Relaxed structures from a DFT study of the Σ19 (532)[-111] symmetric tilt grain boundary in fcc Ir

They can include metastable forms and reference structures, such as a clean host or a free molecule. Learned potentials proposed many of the starting structures, and made any amorphous part.

One form of the boundary (Ir76), relaxed in r2SCAN:
76
Lattice="6.6597 0 0 -2.2199 6.8422 0 0 0 24.2885" pbc="T T T"
Ir 3.891 1.531 0.194
Ir 1.664 5.686 0.523
Ir 1.657 2.962 0.826
Ir 1.677 0.28 1.105
Ir -0.549 4.395 1.443
Ir -0.538 1.714 1.776
Ir 3.876 5.864 2.048
Ir 3.876 3.142 2.351
Ir 3.9 0.472 2.757
Ir 1.705 4.585 2.95
Ir 1.727 1.936 3.433
Ir -0.592 6.086 3.517
Ir -0.709 3.128 3.974
Ir 6.138 0.588 4.304
Ir 3.947 4.765 4.374
Ir 2.808 0.588 5.425
Ir 0.617 4.765 5.354
Ir 2.62 3.128 5.754
Ir 2.737 6.086 6.212
Ir 5.057 1.936 6.296
Ir 5.034 4.585 6.779
Ir 0.57 0.472 6.971
Ir 0.546 3.142 7.377
Ir 0.546 5.864 7.68
Ir 2.792 1.714 7.953
Ir 2.781 4.395 8.285
Ir 5.006 0.28 8.623
Ir 4.986 2.962 8.902
Ir -1.666 5.686 9.205
Ir 0.562 1.531 9.534
Ir 0.551 4.241 9.864
Ir 2.774 0.106 10.171
Ir 2.773 2.781 10.483
Ir 2.771 5.487 10.79
Ir 4.999 1.355 11.082
Ir 4.996 4.061 11.389
Ir -1.664 6.737 11.702
Ir 0.559 2.602 12.008
Ir 0.548 5.311 12.338
Ir 2.776 1.156 12.667
Ir 2.783 3.88 12.971
Ir 2.763 6.563 13.249
Ir 4.989 2.447 13.588
Ir 4.978 5.128 13.92
Ir 0.564 0.978 14.192
Ir 0.564 3.7 14.495
Ir 0.54 6.37 14.901
Ir 2.735 2.257 15.094
Ir 2.712 4.906 15.577
Ir 5.032 0.756 15.661
Ir 5.149 3.714 16.118
Ir -1.699 6.254 16.448
Ir 0.493 2.077 16.518
Ir 3.823 2.077 17.498
Ir 1.631 6.254 17.569
Ir 1.819 3.714 17.899
Ir 1.702 0.756 18.356
Ir -0.617 4.906 18.44
Ir -0.595 2.257 18.923
Ir 3.87 6.37 19.115
Ir 3.894 3.7 19.521
Ir 3.893 0.978 19.824
Ir 1.648 5.128 20.097
Ir 1.659 2.447 20.429
Ir -0.567 6.563 20.767
Ir -0.547 3.88 21.046
Ir 6.105 1.156 21.349
Ir 3.878 5.311 21.679
Ir 3.889 2.602 22.009
Ir 1.666 6.737 22.315
Ir 1.666 4.061 22.628
Ir 1.669 1.355 22.935
Ir -0.559 5.487 23.226
Ir -0.556 2.781 23.533
Ir 6.104 0.106 23.846
Ir 3.88 4.241 24.152

One form of the boundary (Ir154), relaxed in r2SCAN:
154
Lattice="6.6597 0 0 2.2199 13.6844 0 0 0 24.6756" pbc="T T T"
Ir 3.841 3.452 0.034
Ir 8.288 10.253 0.051
Ir 3.846 0.736 0.341
Ir 1.615 7.567 0.337
Ir 1.618 4.884 0.676
Ir 6.063 11.708 0.672
Ir 1.63 2.207 0.95
Ir 6.054 9.017 0.974
Ir 6.066 6.32 1.294
Ir 3.844 13.153 1.267
Ir 6.077 3.626 1.634
Ir 3.853 10.431 1.614
Ir 6.06 0.934 1.909
Ir 3.831 7.752 1.929
Ir 3.834 5.052 2.238
Ir 8.281 11.867 2.233
Ir 3.849 2.365 2.498
Ir 1.623 9.182 2.539
Ir 6.078 13.319 2.831
Ir 1.629 6.487 2.889
Ir 1.64 3.825 3.222
Ir 6.075 10.619 3.195
Ir 1.611 1.122 3.425
Ir 6.051 7.927 3.5
Ir 3.846 12.058 3.746
Ir 6.046 5.253 3.781
Ir 6.073 2.566 4.161
Ir 3.855 9.36 4.15
Ir 8.347 13.51 4.318
Ir 3.96 6.647 4.375
Ir 3.88 4.026 4.807
Ir 8.339 10.858 4.811
Ir 3.815 1.322 4.893
Ir 1.536 8.124 4.95
Ir 5.917 12.039 5.381
Ir 1.27 5.253 5.507
Ir 6.119 9.5 5.644
Ir 1.711 0.016 5.732
Ir 1.675 2.67 5.673
Ir 5.085 0.012 6.695
Ir 2.887 6.834 6.654
Ir 5.049 2.677 6.765
Ir 2.854 9.486 6.76
Ir 5.053 5.403 6.866
Ir 2.636 12.019 7.076
Ir 5.045 8.072 7.45
Ir 0.536 1.311 7.569
Ir 5.057 10.836 7.638
Ir 7.28 3.973 7.682
Ir 7.26 6.618 7.936
Ir 5.071 13.49 8.106
Ir 2.826 2.549 8.287
Ir 7.267 9.368 8.258
Ir 2.85 5.205 8.646
Ir 7.237 12.043 8.683
Ir 5.01 1.1 9.01
Ir 2.806 7.924 8.978
Ir 5.05 3.791 9.22
Ir 2.828 10.601 9.262
Ir 5.058 6.458 9.555
Ir 2.815 13.301 9.611
Ir 5.044 9.162 9.881
Ir 0.599 2.34 9.951
Ir 7.274 5.043 10.177
Ir 5.025 11.855 10.21
Ir 2.805 0.905 10.533
Ir 7.26 7.737 10.49
Ir 2.83 3.607 10.83
Ir 7.254 10.409 10.806
Ir 2.818 6.304 11.144
Ir 7.247 13.132 11.167
Ir 5.035 2.183 11.478
Ir 2.815 9 11.469
Ir 5.04 4.864 11.753
Ir 2.803 11.67 11.779
Ir 0.594 0.706 12.111
Ir 5.039 7.54 12.076
Ir 0.592 3.431 12.389
Ir 5.039 10.232 12.371
Ir 7.265 6.117 12.675
Ir 5.033 12.949 12.679
Ir 2.817 1.976 13.01
Ir 7.262 8.8 13.014
Ir 2.826 4.667 13.312
Ir 7.25 11.478 13.288
Ir 5.036 0.531 13.605
Ir 2.813 7.365 13.632
Ir 5.027 3.253 13.952
Ir 2.803 10.058 13.972
Ir 2.82 12.75 14.247
Ir 5.049 5.933 14.267
Ir 0.599 1.817 14.571
Ir 5.046 8.632 14.576
Ir 5.03 11.319 14.836
Ir 7.257 4.503 14.877
Ir 2.801 0.366 15.169
Ir 7.251 7.197 15.227
Ir 2.804 3.066 15.533
Ir 7.239 9.86 15.56
Ir 2.828 5.758 15.838
Ir 7.268 12.562 15.763
Ir 5.034 1.627 16.083
Ir 2.834 8.431 16.119
Ir 5.025 4.325 16.488
Ir 2.807 11.119 16.498
Ir 0.532 0.174 16.655
Ir 4.92 7.038 16.713
Ir 0.54 2.827 17.149
Ir 5 9.659 17.144
Ir 5.065 12.362 17.231
Ir 7.343 5.56 17.288
Ir 2.963 1.645 17.719
Ir 7.61 8.432 17.845
Ir 2.76 4.184 17.982
Ir 7.204 11.014 18.011
Ir 7.168 13.668 18.07
Ir 5.993 6.85 18.992
Ir 3.795 13.672 19.033
Ir 6.025 4.199 19.098
Ir 3.831 11.007 19.103
Ir 3.827 8.281 19.204
Ir 6.243 1.666 19.414
Ir 3.835 5.613 19.788
Ir 8.343 12.374 19.907
Ir 3.823 2.849 19.975
Ir 1.599 9.711 20.02
Ir 1.62 7.066 20.274
Ir 3.809 0.194 20.444
Ir 1.612 4.316 20.595
Ir 6.054 11.135 20.625
Ir 1.642 1.642 21.021
Ir 6.03 8.479 20.984
Ir 6.074 5.761 21.316
Ir 3.87 12.585 21.348
Ir 6.052 3.083 21.6
Ir 3.829 9.893 21.558
Ir 6.064 0.384 21.949
Ir 3.821 7.226 21.893
Ir 3.835 4.522 22.219
Ir 8.28 11.344 22.289
Ir 3.855 1.829 22.547
Ir 1.605 8.642 22.515
Ir 1.619 5.947 22.828
Ir 6.074 12.779 22.871
Ir 1.626 3.276 23.144
Ir 6.05 10.077 23.168
Ir 1.632 0.552 23.505
Ir 6.061 7.38 23.482
Ir 6.064 4.684 23.807
Ir 3.845 11.501 23.816
Ir 6.077 2.014 24.117
Ir 3.839 8.821 24.091
Ir 3.841 6.145 24.414
Ir 8.286 12.978 24.448

One form of the boundary (Ir74), relaxed in r2SCAN:
74
Lattice="6.6597 0 0 -2.2199 6.8422 0 0 0 23.7877" pbc="T T T"
Ir 2.869 2.79 0.196
Ir 2.869 0.111 0.5
Ir 0.649 4.245 0.823
Ir 0.661 1.544 1.153
Ir -1.567 5.694 1.463
Ir 5.097 2.983 1.785
Ir 5.092 0.279 2.057
Ir 2.894 4.396 2.396
Ir 2.871 1.735 2.742
Ir 0.635 5.888 2.959
Ir 0.666 3.149 3.298
Ir 0.653 0.487 3.702
Ir 5.075 4.58 4.035
Ir 5.083 1.914 4.268
Ir 2.867 6.016 4.462
Ir 2.889 3.342 5.13
Ir 2.883 0.618 5.164
Ir 0.719 4.808 5.247
Ir 6.084 0.612 6.261
Ir -0.867 3.202 6.43
Ir -0.736 6.039 6.899
Ir 1.599 1.933 7.092
Ir 1.701 4.555 7.515
Ir 3.796 0.435 7.715
Ir 3.784 3.156 8.063
Ir 3.779 5.851 8.367
Ir 6.004 1.72 8.647
Ir -0.641 4.399 8.975
Ir 1.574 0.256 9.327
Ir 1.552 2.948 9.62
Ir 1.559 5.669 9.912
Ir 3.803 1.53 10.242
Ir 3.795 4.233 10.555
Ir 6.01 0.098 10.866
Ir -0.653 2.784 11.19
Ir -0.66 5.48 11.509
Ir 1.573 1.359 11.796
Ir 1.571 4.053 12.09
Ir 1.571 6.732 12.394
Ir 3.791 2.597 12.717
Ir 3.779 5.298 13.046
Ir 6.007 1.149 13.357
Ir -0.657 3.859 13.678
Ir -0.653 6.563 13.951
Ir 1.546 2.446 14.29
Ir 1.569 5.107 14.636
Ir 3.805 0.954 14.853
Ir 3.774 3.693 15.192
Ir 3.787 6.355 15.596
Ir -0.635 2.262 15.928
Ir -0.643 4.928 16.162
Ir 1.573 0.826 16.356
Ir 1.551 3.5 17.024
Ir 3.72 2.034 17.141
Ir 1.556 6.224 17.058
Ir -1.644 6.23 18.155
Ir 5.307 3.64 18.324
Ir 5.176 0.803 18.792
Ir 2.84 4.909 18.986
Ir 2.739 2.287 19.409
Ir 0.644 6.407 19.609
Ir 0.655 3.686 19.957
Ir 0.661 0.991 20.261
Ir -1.565 5.122 20.541
Ir 5.081 2.443 20.869
Ir 2.866 6.586 21.221
Ir 2.887 3.894 21.514
Ir 2.881 1.173 21.806
Ir 0.636 5.312 22.136
Ir 0.645 2.609 22.449
Ir -1.57 6.744 22.76
Ir 5.093 4.058 23.083
Ir 5.1 1.363 23.403
Ir 2.867 5.483 23.69

The cleaved cell (Ir76), relaxed in r2SCAN:
76
Lattice="6.6597 0 0 -2.2199 6.8422 0 0 0 37.2885" pbc="T T F"
Ir 0.668 4.834 6.98
Ir 2.854 0.622 7.265
Ir 2.782 3.31 7.529
Ir 2.793 6.05 7.823
Ir 4.976 1.882 8.11
Ir 4.991 4.568 8.317
Ir 0.546 0.44 8.633
Ir 0.526 3.112 8.921
Ir 0.527 5.84 9.318
Ir 2.756 1.736 9.639
Ir 2.783 4.411 9.956
Ir 5.01 0.277 10.26
Ir 5.008 2.992 10.558
Ir -1.661 5.681 10.845
Ir 0.558 1.547 11.155
Ir 0.549 4.244 11.486
Ir 2.764 0.096 11.779
Ir 2.765 2.786 12.119
Ir 2.768 5.486 12.411
Ir 4.991 1.349 12.713
Ir 4.997 4.056 13.028
Ir -1.66 6.736 13.327
Ir 0.559 2.596 13.643
Ir 0.556 5.311 13.975
Ir 2.779 1.154 14.307
Ir 2.785 3.874 14.619
Ir 2.769 6.56 14.885
Ir 4.993 2.441 15.214
Ir 4.98 5.123 15.551
Ir 0.566 0.965 15.821
Ir 0.567 3.693 16.129
Ir 0.543 6.363 16.527
Ir 2.739 2.254 16.735
Ir 2.713 4.9 17.221
Ir 5.03 0.759 17.299
Ir 5.15 3.712 17.754
Ir 0.493 2.074 18.15
Ir -1.696 6.255 18.082
Ir 3.823 2.074 19.139
Ir 1.633 6.255 19.207
Ir 1.821 3.712 19.534
Ir 1.701 0.759 19.989
Ir -0.617 4.9 20.068
Ir -0.591 2.254 20.554
Ir 3.872 6.363 20.761
Ir 3.896 3.693 21.159
Ir 3.896 0.965 21.467
Ir 1.65 5.123 21.737
Ir 1.663 2.441 22.074
Ir -0.561 6.56 22.404
Ir -0.545 3.874 22.669
Ir 6.109 1.154 22.982
Ir 3.886 5.311 23.314
Ir 3.889 2.596 23.645
Ir 1.67 6.736 23.962
Ir 1.667 4.056 24.261
Ir 1.661 1.349 24.576
Ir -0.562 5.486 24.878
Ir -0.565 2.786 25.17
Ir 6.094 0.096 25.509
Ir 3.879 4.244 25.802
Ir 3.888 1.547 26.133
Ir 1.668 5.681 26.443
Ir 1.678 2.992 26.73
Ir 1.68 0.277 27.029
Ir -0.547 4.411 27.332
Ir 6.086 1.736 27.65
Ir 3.856 5.84 27.97
Ir 3.856 3.112 28.367
Ir 3.876 0.44 28.655
Ir 1.661 4.568 28.971
Ir 1.646 1.882 29.178
Ir -0.537 6.05 29.466
Ir -0.548 3.31 29.759
Ir 6.184 0.622 30.023
Ir 3.998 4.834 30.309
